Relaxed structures: P42/mbc SeO2(100) on I41/amd ZrSiO4(110)

2 cells of SeO2(100) on 3 of ZrSiO4(110), with [011] along [1-10]; the film is strained by +5.0% and −4.2% in the plane and −0.3% along its normal. The learned potential PET-MAD placed the film on the substrate, for up to three pairs of terminations. DFT then relaxed up to 6 Å on each side of the interface, with the rest of the substrate held and the rest of the film rigid, and the same atoms of each slab alone.

The strained slab of P42/mbc SeO2(100) alone (80 O and 40 Se atoms), relaxed in r2SCAN+rVV10:
120
Lattice="-7.8639 5.0422 0 -0.9175 -10.0844 0 0 0 35.84" pbc="T T F"
O -6.566 -3.761 6.97
O -6.108 1.281 6.971
Se -6.27 -3.775 8.528
Se -5.814 1.267 8.53
O -5.019 -5.148 8.65
O -4.82 -2.629 8.646
O -4.36 2.409 8.646
O -4.56 -0.103 8.65
O -7.387 -1.24 8.894
O -6.931 3.804 8.898
Se -1.117 -6.255 9.196
Se -0.662 -1.212 9.198
Se -5.219 -6.401 9.872
Se -4.761 -1.356 9.872
O -1.194 -7.813 10.104
O -0.735 -2.769 10.105
O -3.61 -6.548 10.265
O -3.153 -1.504 10.265
Se -2.714 -8.726 10.556
O -1.165 -5.191 10.626
Se -2.257 -3.683 10.555
O -0.704 -0.149 10.629
O -5.252 -3.805 11.233
O -4.792 1.237 11.232
O -2.786 -8.554 12.167
O -2.328 -3.509 12.165
Se -5.511 -3.724 12.839
O -6.602 -2.279 12.817
Se -5.051 1.318 12.838
O -6.142 2.764 12.816
O -6.962 -4.805 12.959
O -6.503 0.238 12.959
O -4.485 -6.053 13.155
O -4.027 -1.011 13.154
Se -2.884 -6.119 13.449
Se -2.426 -1.077 13.449
Se -7.029 -6.139 14.174
Se -6.571 -1.097 14.174
O -8.195 -1.053 14.44
O -7.736 3.989 14.44
Se -1.826 -8.745 14.742
O -2.804 -4.794 14.68
Se -1.367 -3.703 14.742
O -2.345 0.248 14.68
O -2.927 -7.322 14.777
O -2.468 -2.28 14.777
O -6.504 -3.605 15.372
O -6.045 1.437 15.372
O -1.528 -8.752 16.352
O -1.069 -3.71 16.352
O -5.105 -5.033 16.951
Se -6.205 -3.615 16.981
O -4.769 -2.522 17.044
O -4.646 0.009 16.951
Se -5.746 1.427 16.981
O -4.31 2.52 17.044
O -7.208 -1.221 17.295
O -6.75 3.821 17.295
Se -0.967 -6.22 17.568
Se -0.508 -1.177 17.568
Se -5.143 -6.245 18.276
Se -4.684 -1.203 18.276
O -3.52 -6.283 18.547
O -3.061 -1.241 18.547
O -1.056 -7.537 18.802
O -0.597 -2.495 18.802
Se -2.484 -8.639 18.872
O -0.922 -5.014 18.897
Se -2.025 -3.597 18.872
O -0.463 0.028 18.897
O -5.214 -3.731 19.475
O -4.755 1.311 19.475
O -2.793 -8.623 20.479
O -2.334 -3.581 20.479
O -6.942 -4.829 21.149
Se -5.52 -3.717 21.083
O -6.625 -2.3 21.062
O -6.484 0.213 21.149
Se -5.061 1.325 21.083
O -6.166 2.742 21.062
O -4.508 -6.072 21.396
O -4.049 -1.03 21.396
Se -2.884 -6.119 21.666
Se -2.426 -1.077 21.666
Se -7.029 -6.139 22.39
Se -6.571 -1.097 22.39
O -8.195 -1.053 22.657
O -7.736 3.989 22.657
O -2.816 -4.792 22.888
O -2.357 0.25 22.888
Se -1.82 -8.751 23.007
O -2.922 -7.308 23.016
Se -1.361 -3.709 23.007
O -2.463 -2.266 23.016
O -6.476 -3.541 23.668
O -6.018 1.502 23.668
O -1.578 -8.828 24.614
O -1.119 -3.786 24.614
O -5.294 -5.181 25.239
O -4.836 -0.139 25.239
Se -6.395 -3.691 25.282
Se -5.936 1.351 25.282
O -7.307 -1.482 25.558
O -6.848 3.56 25.558
O -4.871 -2.755 25.692
O -4.413 2.287 25.692
Se -1.042 -6.39 25.982
Se -0.583 -1.348 25.982
Se -5.259 -6.276 26.651
Se -4.8 -1.234 26.651
O -3.663 -6.296 26.948
O -3.204 -1.254 26.948
O -1.075 -7.678 27.199
O -0.839 -5.146 27.216
O -0.617 -2.635 27.199
O -0.38 -0.103 27.216
Se -2.538 -8.809 27.351
Se -2.079 -3.767 27.351
O -2.817 -8.789 28.914
O -2.358 -3.747 28.914
